Relaxed structures: Pna21 MgSiN2(010) on P-1 CaGe2O5(10-1)

3 cells of MgSiN2(010) on 2 of CaGe2O5(10-1), with [10-1] along [111]; the film is strained by +2.3% and −2.7% in the plane and +0.4% along its normal. The learned potential PET-MAD placed the film on the substrate, for up to three pairs of terminations. DFT then relaxed up to 6 Å on each side of the interface, with the rest of the substrate held and the rest of the film rigid, and the same atoms of each slab alone.

The interface (Ca16Ge32Mg36N72O80Si36), relaxed in r2SCAN+rVV10:
272
Lattice="2.1756 7.0681 0 -11.0514 0 0 0 0 51.2" pbc="T T F"
O -4.756 5.581 6.747
O 0.77 5.581 6.747
O -8.141 1.127 6.91
O -2.615 1.127 6.91
O -7.644 5.849 6.865
O -2.118 5.849 6.865
Ge -6.106 6.488 7.391
Ge -0.58 6.488 7.391
O -5.486 3.049 7.598
O 0.04 3.049 7.598
Ge -6.961 2.234 7.718
Ge -1.435 2.234 7.718
Ge -8.945 5.036 7.744
Ge -3.419 5.036 7.744
O -8.248 3.445 8.275
O -2.722 3.445 8.275
O -6.331 1.014 8.873
O -0.805 1.014 8.873
O -6.326 6.501 9.159
O -0.8 6.501 9.159
Ca -9.797 1.926 9.411
Ca -4.272 1.926 9.411
O -3.844 5.49 9.394
O 1.682 5.49 9.394
Ge -4.787 6.972 10.166
Ge 0.738 6.972 10.166
Ca -7.537 5.141 10.686
Ca -2.011 5.141 10.686
O -7.961 1.228 10.936
O -2.435 1.228 10.936
O -10.793 0.244 11.006
O -5.267 0.244 11.006
O -9.054 3.438 11.409
O -3.528 3.438 11.409
O -6.37 3.247 11.541
O -0.844 3.247 11.541
O -5.361 5.8 11.608
O 0.165 5.8 11.608
Ge -4.971 4.145 12.09
Ge 0.554 4.145 12.09
Ge -7.815 2.271 12.411
Ge -2.289 2.271 12.411
Ge -10.658 0.397 12.732
Ge -5.132 0.397 12.732
O -9.251 1.302 13.25
O -3.726 1.302 13.25
O -8.108 5.821 13.263
O -2.583 5.821 13.263
O -6.57 1.145 13.391
O -1.044 1.145 13.391
O -4.835 4.282 13.835
O 0.691 4.282 13.835
O -7.764 3.316 13.905
O -2.238 3.316 13.905
Ca -5.891 6.531 14.22
Ca -0.365 6.531 14.22
Ge -8.697 4.644 14.723
Ge -3.171 4.644 14.723
Ca -5.977 2.757 15.226
Ca -0.452 2.757 15.226
O -4.105 5.973 15.542
O 1.421 5.973 15.542
O -7.034 5.007 15.612
O -1.508 5.007 15.612
O -7.474 1.075 16.056
O -1.948 1.075 16.056
O -10.318 0.918 16.197
O -4.792 0.918 16.197
O -9.286 3.467 16.184
O -3.76 3.467 16.184
Ge -8.911 1.823 16.715
Ge -3.386 1.823 16.715
Ge -4.053 7.017 17.036
Ge 1.472 7.017 17.036
Ge -6.897 5.143 17.357
Ge -1.371 5.143 17.357
O -6.523 3.499 17.888
O -0.997 3.499 17.888
O -5.49 6.048 17.875
O 0.035 6.048 17.875
O -8.334 5.891 18.016
O -2.809 5.891 18.016
O -6.178 0.993 18.529
O -0.652 0.993 18.529
O -8.775 1.96 18.46
O -3.249 1.96 18.46
Ca -4.305 4.209 18.846
Ca 1.22 4.209 18.846
Ge -1.59 2.335 19.333
Ge -7.122 2.279 19.361
Ca -9.886 0.403 19.826
Ca -4.416 0.391 19.885
O 0.025 2.842 20.195
O -8.101 3.562 20.215
O -2.518 3.678 20.174
O -5.485 2.661 20.273
O -2.23 1.132 20.672
O -6.475 5.509 20.734
O 1.782 5.796 20.683
O -7.677 1.053 20.804
O -3.711 5.777 20.805
O -1.039 5.695 21.113
Ge 0.398 6.663 21.326
Ge -5.186 6.501 21.43
Ge -7.97 4.669 21.62
Ge -2.531 4.573 21.744
Ge 0.227 2.817 21.934
O -10.434 1.113 22.029
Ge -5.378 2.766 22.014
O -4.991 1.109 22.518
O -3.929 3.544 22.55
O -9.49 3.817 22.572
O -1.258 3.38 22.715
O -6.809 3.503 22.744
O -7.707 5.942 22.883
O 0.609 7.018 23.081
O -5.038 6.672 23.192
O -2.558 5.463 23.333
Ge -10.908 0.148 23.64
Ca -8.229 1.907 23.768
Ge -3.167 7.05 23.922
Ca -2.914 2.011 24.096
Ca -0.309 5.119 24.113
O -10.462 1.652 24.445
Ca -6.516 5.481 24.656
O -3.788 0.119 24.793
O -6.29 1.085 25.008
O -8.804 5.948 25.011
N -8.555 0.203 26.191
N -4.026 2.706 26.239
N 0.081 5.017 26.332
Mg -10.166 1.518 26.407
Si -7.166 1.122 26.466
Si 1.488 5.938 26.526
N -7.442 2.874 26.573
Mg -1.289 6.478 26.571
N -0.889 0.563 26.777
Mg -5.634 3.708 26.805
N -2.988 5.334 26.785
Si -2.875 3.681 26.902
N -8.558 5.243 27.803
N -6.287 0.597 27.883
N -1.876 2.94 28.037
Si -8.272 3.522 28
Mg -6.795 6.407 28.022
Mg -4.494 1.647 28.125
Mg -0.1 4.059 28.084
Si -3.83 5.96 28.147
Si -1.605 1.185 28.175
N -9.72 2.576 28.246
N -5.296 5.007 28.332
N -3.086 0.304 28.397
N -7.301 3.371 29.463
N -0.635 0.988 29.586
N -2.907 5.755 29.598
Mg -7.099 1.309 29.696
Si -10.111 1.708 29.712
Si -5.731 4.083 29.745
Mg 1.744 5.991 29.68
Mg -2.7 3.7 29.798
Si -1.305 6.434 29.782
N -8.981 0.379 29.903
N -4.595 2.759 29.924
N -0.173 5.112 29.933
N -10.091 2.756 31.13
N -3.463 0.406 31.187
N -5.72 5.099 31.161
Mg -8.204 3.659 31.341
Si -0.174 4.073 31.34
Si -6.836 6.437 31.338
Mg -1.569 1.297 31.376
Si -4.595 1.719 31.35
Mg -3.838 6.027 31.396
N -6.172 1.008 31.542
N -1.763 3.364 31.542
N -8.405 5.72 31.542
N -8.593 0.274 32.769
N -4.184 2.63 32.769
N 0.225 4.986 32.769
Si -7.128 1.203 32.969
Mg -10.061 1.698 32.962
Si -2.719 3.559 32.969
Mg -5.652 4.054 32.962
Si 1.69 5.915 32.969
Mg -1.243 6.41 32.962
N -0.807 0.564 33.165
N -7.449 2.92 33.165
N -3.04 5.276 33.165
N -6.332 0.564 34.392
N -1.923 2.92 34.392
N -8.566 5.276 34.392
Si -1.602 1.204 34.589
Mg -4.535 1.697 34.595
Si -8.244 3.56 34.589
Mg -0.126 4.053 34.595
Si -3.835 5.916 34.589
Mg -6.768 6.409 34.595
N -3.067 0.274 34.788
N -9.709 2.63 34.788
N -5.3 4.986 34.788
N -0.646 1.007 36.015
N -7.289 3.363 36.015
N -2.88 5.719 36.015
Mg -7.102 1.301 36.191
Si -10.122 1.721 36.211
Mg -2.693 3.657 36.191
Si -5.713 4.077 36.211
Mg 1.716 6.013 36.191
Si -1.304 6.433 36.211
N -9.001 0.398 36.401
N -4.592 2.754 36.401
N -0.183 5.11 36.401
N -3.474 0.398 37.627
N -10.116 2.754 37.627
N -5.707 5.11 37.627
Mg -1.577 1.301 37.837
Si -4.596 1.721 37.817
Mg -8.219 3.657 37.837
Si -0.187 4.077 37.817
Mg -3.81 6.013 37.837
Si -6.83 6.433 37.817
N -6.172 1.008 38.014
N -1.763 3.364 38.014
N -8.405 5.72 38.014
N -8.593 0.274 39.24
N -4.184 2.63 39.24
N 0.225 4.986 39.24
Si -7.128 1.203 39.44
Mg -10.061 1.698 39.433
Si -2.719 3.559 39.44
Mg -5.652 4.054 39.433
Si 1.69 5.915 39.44
Mg -1.243 6.41 39.433
N -0.801 0.562 39.642
N -7.444 2.918 39.642
N -3.035 5.274 39.642
N -6.336 0.562 40.864
N -1.927 2.918 40.864
N -8.57 5.274 40.864
Mg -4.534 1.689 41.034
Mg -0.125 4.045 41.034
Mg -6.767 6.401 41.034
Si -1.601 1.203 41.064
Si -8.243 3.559 41.064
Si -3.834 5.915 41.064
N -3.064 0.257 41.249
N -9.707 2.613 41.249
N -5.297 4.969 41.249
N -0.648 1.012 42.496
N -7.29 3.368 42.496
N -2.881 5.724 42.496
Mg -7.144 1.306 42.691
Si -10.121 1.716 42.688
Mg -2.735 3.662 42.691
Si -5.712 4.072 42.688
Mg 1.674 6.018 42.691
Si -1.303 6.428 42.688
N -8.984 0.402 42.869
N -4.575 2.758 42.869
N -0.166 5.114 42.869
Si -4.728 1.478 43.991
Si -0.319 3.834 43.991
Si -6.961 6.19 43.991
N -3.418 0.42 44.061
N -10.061 2.776 44.061
N -5.652 5.132 44.061
Mg -1.619 1.35 44.326
Mg -8.262 3.706 44.326
Mg -3.853 6.062 44.326
N -6.213 1.003 44.469
N -1.804 3.359 44.469
N -8.447 5.715 44.469
